Relaxed structures: amorphous SiO2/HfO2 with an oxide layer of 75% Ti and 25% Nd

Each slab has the added oxide between SiO2 below and HfO2 above. Learned potentials melted, quenched and relaxed it. DFT then relaxed only its middle, for up to 12 steps.

A slab (Hf24Nd2O111Si24Ti6), relaxed in r2SCAN:
167
Lattice="10.5 0 0 0 10.5 0 0 0 29" pbc="T T F"
O 8.393 4.509 5.131
O 8.244 7.063 5.121
O 7.973 9.884 5.205
O 0.347 5.81 5.342
O 7.394 2.097 5.473
O 5.726 4.216 5.606
O 3.001 4.612 5.635
Si 9.213 5.822 5.657
O 9.852 1.128 5.809
Si 7.237 3.66 5.909
Si 8.248 0.815 5.981
Si 8.273 8.459 5.962
O 0.649 3.451 6.052
Si 1.443 4.853 6.145
O 4.195 2.248 6.242
Si 4.308 3.884 6.329
O 9.821 8.393 6.399
Si 0.405 1.994 6.689
O 1.873 1.411 6.94
O 1.326 9.439 7.209
Si 3.43 1.327 7.33
O 9.158 5.789 7.284
O 7.431 8.527 7.378
O 3.8 10.243 7.434
O 7.784 0.582 7.535
O 7.485 3.846 7.522
O 1.698 5.361 7.676
Si 0.031 8.687 7.802
O 4.382 4.26 7.933
O 3.086 7.684 7.996
O 10.147 2.132 8.085
Si 2.68 9.255 8.057
Si 8.338 4.94 8.38
Si 7.905 9.722 8.416
Si 1.965 6.646 8.615
O 0.535 7.417 8.672
O 9.495 9.501 8.746
O 3.798 1.893 8.802
Si 4.54 3.259 9.241
O 7.256 5.758 9.293
Si 10.393 3.028 9.411
O 1.432 3.498 9.41
O 9.402 4.306 9.387
O 2.558 9.803 9.581
O 7.131 9.658 9.831
O 5.979 2.907 9.942
O 2.243 5.987 10.064
O 3.753 3.912 10.486
Si 2.218 4.395 10.505
O 4.903 6.549 10.55
Si 6.458 6.117 10.678
O 10.101 2.327 10.806
Si 2.309 9.578 11.146
O 1.175 8.445 11.194
Si 7.565 8.964 11.249
O 7.206 7.403 11.321
O 9.153 9.069 11.444
Si 6.414 3.157 11.51
O 6.526 4.797 11.685
O 1.798 0.42 11.943
O 7.835 2.516 11.912
O 1.595 4.155 11.943
O 3.644 9.114 11.97
Ti 3.923 7.141 12.068
Si 9.42 2.674 12.247
Si 10.389 8.347 12.18
O 6.877 9.809 12.47
O 5.364 2.626 12.635
O 10.122 6.826 12.555
O 2.422 6.444 12.83
O 9.726 4.067 13.039
Ti 0.847 5.506 13.041
O 9.981 1.401 13.079
Si 0.696 0.392 13.224
O 5.005 6.615 13.254
O 0.254 9.347 13.42
Nd 4.044 0.733 13.542
Si 7.183 9.758 14.085
Nd 5.204 4.478 14.205
O 1.671 0.809 14.417
O 7.515 5.353 14.544
O 7.163 8.2 14.512
O 5.959 0.15 14.746
O 8.424 0.001 14.81
O 3.477 2.716 14.78
O 0.624 5.396 14.798
O 8.488 2.835 15.065
Hf 9.319 4.608 15.168
Ti 7.249 6.788 15.594
O 3.603 0.001 15.764
Hf 7.418 1.466 15.818
Ti 2.325 1.838 15.83
O 5.472 6.175 15.864
O 5.901 3.042 16.081
O 0.929 2.979 16.154
O 8.962 6.549 16.311
Hf 4.676 9.883 17.268
O 8.689 1.415 17.388
O 9.227 4.309 17.393
O 3.488 1.806 17.465
O 3.638 8.092 17.51
O 6.173 8.364 17.488
O 1.041 0.825 17.562
O 6.1 0.912 17.591
O 1.079 8.316 17.635
Ti 5.079 2.863 17.681
O 4.178 4.563 17.704
Hf 4.906 6.542 17.709
Hf 10.363 2.628 17.82
O 1.337 5.384 17.984
Hf 10.342 6.689 17.967
O 9.166 8.555 18.172
Ti 0.125 9.822 18.241
O 6.738 6.026 18.362
O 6.552 3.072 18.875
Hf 7.584 1.227 19.122
Hf 7.983 4.532 19.079
Hf 7.452 8.001 19.126
Hf 2.531 1.218 19.206
O 1.349 2.905 19.211
Hf 2.689 4.566 19.161
Hf 2.448 8.18 19.238
O 3.846 10.078 19.168
O 9.496 0.308 19.429
O 8.991 6.262 19.504
O 3.708 6.449 19.53
O 3.918 2.834 19.627
O 9.198 2.882 19.578
O 1.341 9.926 19.657
O 7.069 9.928 19.731
O 0.815 7.132 19.918
O 6.167 7.364 20.673
O 8.531 8.29 20.96
O 7.947 4.318 21.111
O 2.809 4.704 21.213
O 5.439 1.322 21.322
O 5.337 4.769 21.332
O 2.876 8.174 21.337
Hf 9.234 10.234 21.287
O 2.826 1.324 21.373
O 8.146 1.426 21.351
Hf 9.885 6.793 21.538
O 0.054 4.796 21.556
Hf 4.316 3.05 21.709
Hf 4.422 6.584 21.739
Hf 9.484 2.994 21.816
O 0.126 1.137 21.88
O 0.148 8.741 22.086
Hf 4.223 10.263 22.051
Hf 6.997 8.005 22.41
O 5.022 8.532 22.54
Hf 6.909 4.697 22.734
O 8.301 6.429 22.746
O 7.736 9.905 22.849
Hf 6.776 1.384 22.887
Hf 1.602 4.799 22.858
Hf 1.702 1.52 23.019
Hf 1.842 8.146 22.995
O 2.949 3.12 23.249
O 5.67 3.136 23.217
O 5.871 6.371 23.236
O 3.027 6.412 23.258
O 0.573 6.555 23.3
O 0.471 3.129 23.421
O 8.145 3.053 23.368
O 2.403 10.101 23.444
O 5.16 0.44 23.626

A slab (Hf24Nd2O111Si24Ti6), relaxed in r2SCAN:
167
Lattice="10.5 0 0 0 10.5 0 0 0 29" pbc="T T F"
O 4.413 2.258 5.296
O 3.94 5.146 5.346
O 2.058 3.404 5.485
O 4.41 7.723 5.6
O 5.436 10.142 5.687
O 2.868 0.084 5.757
Si 3.628 3.621 5.83
O 1.858 6.798 5.755
O 9.622 7.086 5.804
Si 4.308 0.776 6.045
O 0.536 1.276 5.994
O 7.02 7.79 5.962
Si 3.434 6.524 6.082
O 0.703 9.109 6.174
O 10.113 3.799 6.326
Si 5.616 8.594 6.251
Si 0.883 2.815 6.414
O 7.891 5.193 6.435
Si 0.564 7.515 6.432
Si 1.424 10.497 6.493
Si 8.194 6.815 6.556
O 8.135 2.381 7.147
Si 8.693 3.921 7.099
O 3.928 3.719 7.419
O 4.317 1.161 7.636
O 3.536 6.479 7.692
O 1.507 2.741 7.93
O 5.439 8.671 7.868
O 0.491 7.145 8.028
O 1.609 0.13 8.115
O 8.406 7.182 8.136
O 6.822 0.281 8.164
Si 7.302 1.797 8.431
Si 4.563 2.6 8.373
O 6.127 2.892 8.471
O 8.848 4.271 8.66
Si 1.221 1.483 8.917
Si 6.03 9.64 9.018
O 10.13 1.478 9.059
Si 9.74 7.282 9.075
Si 3.824 6.484 9.248
O 5.379 6.206 9.718
O 4.551 10.152 9.716
O 3.98 2.715 9.847
O 3.294 7.887 9.778
O 7.873 1.753 9.955
O 2.903 5.373 9.987
O 10.067 8.64 9.975
Si 8.896 4.625 10.212
O 9.662 6.069 10.204
O 6.769 9.008 10.324
O 1.799 1.631 10.402
Si 9.401 1.765 10.467
Si 3.503 9.223 10.616
O 7.384 4.729 10.766
O 9.634 3.337 10.979
O 1.94 9.632 10.993
Si 3.037 2.385 11.093
Si 5.998 5.496 11.064
Si 0.281 9.476 11.225
O 9.945 0.516 11.397
Si 3.216 5.046 11.539
O 4.785 4.579 11.644
O 6.217 0.536 11.832
Si 6.103 9.42 11.794
O 2.375 3.674 11.881
O 4.519 8.946 11.893
O 3.838 1.601 12.216
O 6.318 6.507 12.272
O 2.869 6.247 12.507
O 10.475 8.936 12.69
Si 5.294 1.338 12.895
O 6.933 8.909 13.097
O 6.166 2.592 13.405
Ti 6.476 7.281 13.883
O 4.93 0.317 14.082
O 9.214 2.22 14.058
Nd 9.612 10.309 14.226
Nd 0.72 3.441 14.426
O 0.729 6.012 14.508
Hf 2.746 6.324 14.49
O 1.22 1.005 14.651
Ti 7.499 2.4 14.68
O 7.98 6.751 14.664
O 4.833 7.074 14.769
O 3.142 4.566 15.16
O 7.268 0.773 15.293
Hf 9.686 6.505 15.73
Ti 5.111 0.259 15.879
O 7.043 3.688 15.937
Ti 2.336 1.057 16.05
O 4.024 2.015 16.05
O 9.899 4.386 16.008
O 10.007 8.634 15.969
O 2.67 7.517 16.084
O 3.492 10.028 16.156
O 5.898 8.992 16.473
O 1.591 2.891 16.561
Ti 4.34 7.706 16.656
Hf 3.725 3.896 17.046
O 5.023 5.822 17.28
O 8.036 5.984 17.349
O 1.407 0.342 17.525
Ti 7.158 4.341 17.578
O 10.468 6.377 17.619
O 8.9 0.34 17.698
O 5.727 0.702 17.688
Hf 0.349 4.184 17.766
O 2.184 5.037 17.818
Hf 10.459 9.363 17.837
Hf 7.083 9.648 18.092
O 5.578 3.482 18.29
O 8.535 3.365 18.359
O 3.73 7.685 18.45
O 8.797 8.456 18.63
O 3.296 2.567 18.666
O 1.088 8.33 19.03
O 0.367 2.646 19.1
Hf 8.918 6.548 19.131
O 6.278 8.254 19.148
Hf 1.979 6.612 19.161
Hf 1.883 1.261 19.299
Hf 9.043 1.588 19.259
Hf 5.123 1.698 19.258
Hf 5.308 6.537 19.259
O 7.155 0.573 19.713
O 7.138 5.536 19.682
O 0.06 0.213 19.758
O 3.66 0.338 19.784
O 0.136 5.438 19.756
O 3.645 5.547 19.869
O 1.879 1.466 21.396
O 5.381 1.464 21.394
O 8.881 1.464 21.394
O 1.879 6.717 21.404
O 5.379 6.715 21.399
O 8.884 6.714 21.402
O 1.882 4.191 21.596
O 5.381 4.19 21.595
O 8.883 4.189 21.594
O 1.882 9.439 21.593
O 5.383 9.438 21.591
O 8.886 9.437 21.594
Hf 0.133 0.054 21.881
Hf 3.632 0.054 21.879
Hf 7.135 0.052 21.878
Hf 0.132 5.305 21.888
Hf 3.631 5.305 21.887
Hf 7.133 5.303 21.885
Hf 1.881 2.717 22.982
Hf 5.381 2.715 22.98
Hf 8.882 2.715 22.98
Hf 1.882 7.97 22.986
Hf 5.383 7.968 22.983
Hf 8.884 7.967 22.985
O 3.634 1.423 23.35
O 7.132 1.423 23.348
O 0.129 1.421 23.353
O 0.132 3.862 23.41
O 3.631 3.863 23.41
O 7.132 3.863 23.408
O 0.13 6.672 23.362
O 3.637 6.674 23.359
O 7.13 6.675 23.354
O 0.134 9.114 23.41
O 3.631 9.116 23.406
O 7.134 9.115 23.405

A slab (Hf24Nd2O111Si24Ti6), relaxed in r2SCAN:
167
Lattice="10.5 0 0 0 10.5 0 0 0 29" pbc="T T F"
O 0.461 9.756 5.148
O 0.655 1.933 5.253
O 9.621 7.134 5.343
O 3.019 0.403 5.581
O 9.746 4.379 5.647
Si 1.363 0.512 5.757
Si 9.87 8.713 5.842
O 8.379 9.39 5.831
Si 10.28 2.947 6.238
Si 9.252 5.818 6.291
O 5.738 10.232 6.261
Si 4.124 10.233 6.638
O 7.651 5.815 6.696
O 3.642 8.702 6.699
O 8.962 2.128 6.776
O 4.944 6.432 6.774
Si 7.14 9.61 6.888
O 2.16 6.698 7.238
O 0.056 8.493 7.294
O 1.25 0.537 7.374
Si 3.674 7.267 7.41
Si 6.43 6.566 7.489
O 0.745 3.134 7.554
O 10.139 5.967 7.647
O 6.796 8.162 7.552
Si 0.728 7.141 7.89
O 7.773 0.113 8.002
O 4.055 0.388 8.132
Si 8.644 1.46 8.228
Si 0.999 1.764 8.41
O 10.069 1.274 9.02
O 6.143 5.999 9.011
O 3.961 7.389 9.005
O 7.901 2.479 9.3
O 2.252 1.79 9.43
O 1.04 7.033 9.436
Si 3.214 0.465 9.519
Si 5.214 7.004 9.976
O 2.215 9.743 10.008
O 5.645 8.498 10.538
O 4.407 0.463 10.606
O 9.454 7.754 10.662
Si 8.038 2.896 10.883
Si 0.333 6.886 10.857
O 7.265 4.322 11.146
O 5.175 6.045 11.292
O 9.56 3.08 11.433
O 0.042 5.426 11.428
Si 4.88 9.646 11.448
Si 2.057 9.128 11.528
O 7.35 1.716 11.76
O 1.445 7.633 11.761
Si 8.558 8.143 11.942
O 8.104 9.687 11.946
Si 6.565 5.521 11.966
O 3.564 8.981 12.097
O 7.493 6.899 12.155
Si 10.419 4.104 12.389
O 1.05 9.965 12.472
O 5.755 10.237 12.645
Si 7.234 0.387 12.665
O 1.403 3.466 12.702
O 4.166 3.702 13.112
O 9.495 7.963 13.243
O 6.449 5.117 13.539
Si 2.74 3.22 13.621
O 9.63 4.351 13.804
O 1.22 5.781 14.033
Ti 0.47 8.999 13.966
O 2.622 1.623 14.09
O 7.54 0.759 14.21
O 3.937 6.294 14.389
O 2.003 8.186 14.606
Ti 4.936 4.748 14.653
Si 2.413 6.606 14.706
Nd 8.151 6.528 14.78
O 0.654 10.455 15.035
O 2.722 3.907 15.149
O 7.238 8.537 15.084
Si 1.477 1.319 15.265
O 0.378 2.504 15.414
O 5.513 2.916 15.392
Hf 0.635 4.488 15.511
O 10.06 8.073 15.581
Ti 7.342 10.082 15.811
Nd 7.928 2.779 15.922
Ti 4.389 1.702 16.133
O 5.941 5.423 16.074
O 9.285 5.079 16.225
O 5.607 0.321 16.267
O 8.823 0.621 16.346
O 1.978 6.291 16.31
O 2.523 1.202 16.535
Ti 0.965 8.084 16.674
O 2.391 9.135 16.995
O 0.738 4.301 17.779
O 4.617 2.033 17.873
O 7.545 4.232 17.944
O 0.222 9.409 17.949
O 7.401 9.574 17.859
O 3.972 4.469 18.023
O 7.605 6.782 17.995
O 7.475 1.682 18.111
O 0.442 6.88 18.125
O 0.499 1.347 18.209
Hf 5.752 5.569 18.201
O 4.077 6.986 18.168
Ti 2.018 10.482 18.233
Hf 9.23 5.475 18.286
Hf 9.191 0.319 18.371
Hf 2.373 5.628 18.394
Hf 5.79 0.317 18.5
O 3.925 10.117 18.537
Hf 0.648 2.881 19.531
Hf 4.019 3.038 19.598
Hf 7.523 3.003 19.636
Hf 7.458 8.104 19.553
Hf 3.941 8.348 19.626
O 9.383 4.047 19.688
O 5.785 4.133 19.749
Hf 0.328 8.204 19.698
O 2.258 4.154 19.849
O 9.117 9.339 19.843
O 2.019 9.367 19.791
O 2.39 1.616 19.902
O 5.817 9.297 19.863
O 9.214 1.566 20.045
O 5.853 6.775 20.006
O 9.234 6.762 20.041
O 2.241 6.861 20.039
O 5.773 1.591 20.098
O 0.518 2.706 21.717
O 4.016 2.707 21.714
O 7.517 2.708 21.714
O 0.521 7.959 21.71
O 4.019 7.957 21.712
O 7.521 7.959 21.711
O 0.518 0.179 21.91
O 4.018 0.18 21.907
O 7.52 0.182 21.909
O 0.515 5.43 21.911
O 4.019 5.431 21.91
O 7.516 5.43 21.909
Hf 2.268 1.294 22.198
Hf 5.769 1.295 22.196
Hf 9.27 1.296 22.2
Hf 2.267 6.544 22.194
Hf 5.768 6.546 22.195
Hf 9.266 6.544 22.197
Hf 0.517 3.958 23.3
Hf 4.017 3.958 23.299
Hf 7.515 3.958 23.299
Hf 0.518 9.206 23.298
Hf 4.018 9.208 23.296
Hf 7.519 9.209 23.296
O 2.268 2.662 23.671
O 5.767 2.662 23.669
O 9.269 2.663 23.671
O 2.267 5.104 23.722
O 5.767 5.104 23.723
O 9.264 5.104 23.725
O 2.267 7.912 23.666
O 5.77 7.914 23.667
O 9.268 7.913 23.668
O 2.268 10.354 23.724
O 5.767 10.354 23.721
O 9.267 10.355 23.726

A slab (Hf24Nd2O111Si24Ti6), relaxed in r2SCAN:
167
Lattice="10.5 0 0 0 10.5 0 0 0 29" pbc="T T F"
O 3.448 8.718 5.138
O 0.634 7.739 5.292
O 6.03 9.548 5.267
O 8.596 8.468 5.626
O 4.009 0.845 5.734
Si 4.506 9.771 5.849
O 7.993 0.663 5.899
Si 2.166 7.961 5.864
O 9.42 3.087 6.018
Si 7.485 9.611 6.04
O 9.349 5.873 6.109
O 2.666 6.396 6.09
O 3.148 3.468 6.201
Si 9.773 7.464 6.182
O 10.472 0.589 6.284
Si 9.185 1.55 6.577
Si 3.411 1.947 6.796
Si 9.834 4.478 6.823
Si 2.521 4.906 6.798
O 0.948 4.583 6.972
O 1.863 9.152 6.978
Si 1.078 0.036 7.339
O 4.611 9.432 7.447
O 2.069 1.305 7.455
O 7.209 9.273 7.603
O 10.144 7.732 7.759
O 4.399 2.02 8.094
O 8.902 1.745 8.177
O 3.348 5.159 8.155
O 9.188 4.302 8.311
Si 5.838 8.989 8.401
O 0.243 10.16 8.679
O 5.655 7.423 8.79
Si 10.345 8.634 9.079
Si 9.049 2.97 9.253
Si 4.017 2.034 9.707
Si 3.554 4.951 9.73
O 8.923 8.703 9.828
O 5.75 9.833 9.761
O 3.171 3.412 10.018
O 0.918 7.88 10.02
O 3.161 0.719 10.23
O 10.361 2.961 10.233
O 5.101 5.286 10.177
Si 5.812 6.723 10.235
O 7.808 3.007 10.293
O 2.709 6.027 10.567
O 7.374 6.741 10.714
O 5.224 2.119 10.781
O 0.224 5.472 10.941
Si 1.292 6.663 11.019
Si 8.223 8.086 11.115
O 5.099 7.758 11.305
Si 5.705 9.293 11.283
Si 0.004 3.97 11.523
Si 3.336 0.291 11.804
O 7.227 9.196 11.78
Si 7.815 3.142 11.94
O 2.509 9.46 12.154
O 4.868 10.291 12.182
O 9.087 4.072 12.311
O 9.284 7.872 12.281
O 1.127 3.478 12.547
O 6.437 3.846 12.467
O 1.429 7.188 12.543
Ti 5.028 2.538 12.602
O 3.231 1.595 12.723
O 8.027 1.708 12.699
Si 2.413 8.279 13.268
O 3.986 3.81 13.39
Si 9.021 8.362 13.802
O 3.534 7.319 13.93
Ti 2.179 3.028 13.974
O 5.857 1.72 14.052
Nd 5.119 5.635 14.172
O 9.178 9.915 14.162
O 7.466 7.834 14.272
Ti 7.721 0.891 14.364
O 9.847 7.184 14.591
O 1.691 8.92 14.574
O 1.633 1.52 14.918
O 2.039 4.437 15.042
O 7.238 5.252 14.964
O 6.848 10.068 15.463
Ti 8.506 6.216 15.567
Nd 1.404 6.561 15.609
O 7.678 2.091 15.666
Si 6.864 8.504 15.69
Ti 5.796 2.493 15.818
Hf 1.153 10.385 15.919
O 4.994 4.189 16.082
O 5.42 7.858 16.062
O 4.55 1.299 16.183
O 9.792 5.136 16.257
O 10.021 0.785 16.736
O 8.011 7.777 16.707
O 0.434 8.5 16.759
O 2.469 10.398 17.519
O 3.421 6.198 17.644
O 5.924 2.637 17.921
O 0.723 2.762 18.045
O 0.825 6.239 17.984
Hf 4.698 7.785 17.997
Hf 4.26 0.998 18.11
O 3.399 2.849 18.103
Hf 4.619 4.485 18.115
Hf 10.13 4.473 18.131
O 5.937 6.198 18.089
O 5.443 9.741 18.126
Hf 9.881 7.911 18.299
Ti 9.867 1.255 18.417
O 8.777 3.1 18.708
O 8.863 5.941 18.809
O 10.349 9.874 18.802
O 8.105 0.767 19.12
O 3.045 8.201 19.251
O 8.15 8.286 19.424
Hf 7.065 2.591 19.535
Hf 2.1 6.334 19.517
Hf 1.738 9.853 19.495
Hf 2.023 2.829 19.596
Hf 7.157 6.416 19.62
Hf 6.844 9.791 19.586
O 3.021 0.944 19.787
O 3.258 4.67 19.75
O 6.11 4.465 19.922
O 0.661 4.559 19.999
O 0.612 7.879 20.022
O 5.705 7.952 19.998
O 5.723 1.051 20.051
O 0.545 1.248 20.062
O 1.735 2.793 21.685
O 6.984 2.783 21.686
O 1.737 6.282 21.68
O 6.986 6.285 21.683
O 1.737 9.785 21.684
O 6.987 9.779 21.685
O 4.459 2.783 21.879
O 9.707 2.788 21.876
O 4.461 6.283 21.876
O 9.71 6.285 21.873
O 4.461 9.782 21.876
O 9.712 9.788 21.878
Hf 0.325 1.038 22.169
Hf 5.576 1.032 22.169
Hf 0.328 4.537 22.166
Hf 5.576 4.534 22.169
Hf 0.328 8.034 22.164
Hf 5.579 8.032 22.169
Hf 2.991 2.784 23.267
Hf 8.241 2.785 23.269
Hf 2.992 6.282 23.265
Hf 8.244 6.283 23.266
Hf 2.992 9.781 23.267
Hf 8.242 9.783 23.268
O 1.698 1.04 23.638
O 6.948 1.034 23.639
O 1.7 4.54 23.642
O 6.951 4.537 23.639
O 1.7 8.034 23.636
O 6.951 8.034 23.642
O 4.138 1.031 23.692
O 9.389 1.036 23.694
O 4.141 4.533 23.692
O 9.392 4.535 23.692
O 4.141 8.032 23.693
O 9.393 8.033 23.689

A slab (Hf24Nd2O111Si24Ti6), relaxed in r2SCAN:
167
Lattice="10.5 0 0 0 10.5 0 0 0 29" pbc="T T F"
O 0.962 0.732 5.347
O 6.463 9.793 5.293
O 8.982 10.395 5.354
O 8.366 7.775 5.531
O 3.79 0.089 5.575
O 9.45 2.54 5.595
O 7.145 3.904 5.674
O 9.337 5.275 5.904
Si 7.912 9.303 5.872
Si 9.97 1.032 5.955
O 4.889 5.607 5.977
O 4.597 8.189 6.022
Si 5.062 9.721 6.131
Si 2.286 0.317 6.211
O 4.737 3.018 6.217
Si 8.681 3.822 6.242
Si 5.747 4.28 6.409
Si 9.066 6.73 6.586
Si 4.341 6.861 6.882
O 0.046 7.358 6.916
O 1.889 9.407 6.923
O 2.49 1.681 7.085
O 2.732 6.909 7.228
Si 3.699 2.698 7.407
Si 1.471 7.931 7.48
O 7.829 9.237 7.506
O 9.979 0.842 7.57
O 5.452 10.163 7.671
O 8.011 6.479 7.846
O 8.748 3.639 7.862
O 3.157 4.156 7.947
O 6.177 4.528 7.96
O 5.326 6.929 8.192
O 4.516 2.015 8.626
O 0.675 4.201 8.586
Si 6.609 5.971 8.567
Si 6.807 9.943 8.561
Si 9.325 0.727 9.032
O 7.69 0.756 9.005
O 1.162 8.089 9.063
Si 9.731 3.564 9.155
Si 2.192 4.38 9.235
O 9.937 2.04 9.727
O 9.775 9.868 9.817
O 6.495 9.158 9.891
O 2.522 5.827 9.992
Si 4.256 2.585 10.132
O 2.717 3.194 10.242
O 6.621 5.885 10.176
Si 0.412 8.814 10.28
O 8.986 4.22 10.409
O 5.305 3.745 10.471
O 4.32 7.967 10.498
Si 3.425 6.731 11.009
O 1.574 9.624 11.074
O 4.559 1.409 11.151
Si 5.686 8.584 11.175
Si 5.81 5.022 11.299
O 10.303 7.727 11.335
O 4.407 5.729 11.832
O 6.694 7.741 12.051
O 2.599 7.48 12.245
O 5.425 9.85 12.212
Ti 8.769 4.037 12.259
Si 5.356 0.997 12.496
O 9.101 5.733 12.483
Si 2.091 9.069 12.492
O 6.691 4.533 12.561
O 6.906 1.267 12.831
O 10.333 3.417 12.848
Si 10.142 6.936 12.772
Nd 7.684 9.519 13.168
O 3.087 10.025 13.214
O 0.885 6.113 13.46
O 0.841 8.919 13.506
O 4.457 1.594 13.727
O 9.193 7.764 13.803
Hf 3.002 6.176 14.188
O 8.321 3.765 14.344
O 4.491 7.507 14.31
O 9.425 0.162 14.363
O 4.637 4.876 14.534
Hf 0.233 4.291 14.622
Ti 6.601 4.496 14.604
Ti 3.358 0.52 14.761
Si 0.23 9.808 14.752
O 2.235 4.335 14.905
O 1.428 0.254 15.313
O 7.114 8.694 15.261
O 7.123 5.951 15.451
O 4.485 9.961 15.582
O 5.888 3.018 15.678
Ti 4.026 3.544 15.739
Hf 8.616 7.288 15.711
Ti 5.297 8.326 15.653
Nd 8.352 1.876 15.864
O 2.977 2.021 15.945
O 0.027 2.824 15.945
O 10.128 5.809 15.943
O 2.36 6.869 15.867
O 10.362 8.771 15.945
Hf 1.191 1.612 17.081
Ti 1.16 6.297 17.103
O 4.925 7.545 17.221
O 7.717 3.528 17.524
O 4.289 3.871 17.525
O 9.831 0.715 17.555
O 7.198 0.896 17.619
O 8.852 7.842 17.591
O 4.558 0.832 17.875
O 1.752 4.906 18.011
Hf 0.036 9.222 17.982
Hf 5.8 2.34 18.071
O 1.751 10.326 18.099
O 1.056 7.579 18.322
O 2.002 2.326 18.718
O 6.831 5.928 19.203
Hf 5.038 7.575 19.168
Hf 3.274 0.576 19.263
Hf 8.365 0.897 19.28
Hf 3.097 4.106 19.268
Hf 8.107 4.189 19.344
O 6.659 8.661 19.318
Hf 8.153 7.403 19.4
O 6.907 2.398 19.718
O 9.41 9.456 19.682
O 4.282 2.454 19.807
O 9.46 2.467 19.757
O 9.402 5.735 19.768
O 4.135 5.786 19.777
O 4.077 9.269 19.793
O 8.225 0.606 21.444
O 8.226 4.101 21.444
O 8.228 7.599 21.441
O 2.972 0.6 21.458
O 2.973 4.089 21.465
O 2.975 7.588 21.457
O 5.496 0.602 21.641
O 5.498 4.1 21.647
O 0.254 7.602 21.648
O 5.499 7.598 21.637
O 0.25 0.602 21.653
O 0.251 4.1 21.656
Hf 4.378 2.35 21.943
Hf 9.635 2.352 21.935
Hf 4.381 5.848 21.942
Hf 9.636 5.852 21.931
Hf 4.382 9.348 21.935
Hf 9.637 9.351 21.933
Hf 1.718 0.598 23.044
Hf 6.966 0.602 23.026
Hf 1.716 4.097 23.049
Hf 6.97 4.102 23.029
Hf 1.718 7.597 23.042
Hf 6.969 7.601 23.023
O 3.009 2.342 23.422
O 8.257 2.355 23.401
O 3.008 5.846 23.417
O 8.257 5.855 23.395
O 3.009 9.343 23.405
O 8.257 9.352 23.393
O 0.566 2.349 23.473
O 5.817 2.351 23.463
O 0.565 5.852 23.469
O 5.818 5.855 23.463
O 0.567 9.349 23.47
O 5.818 9.351 23.456
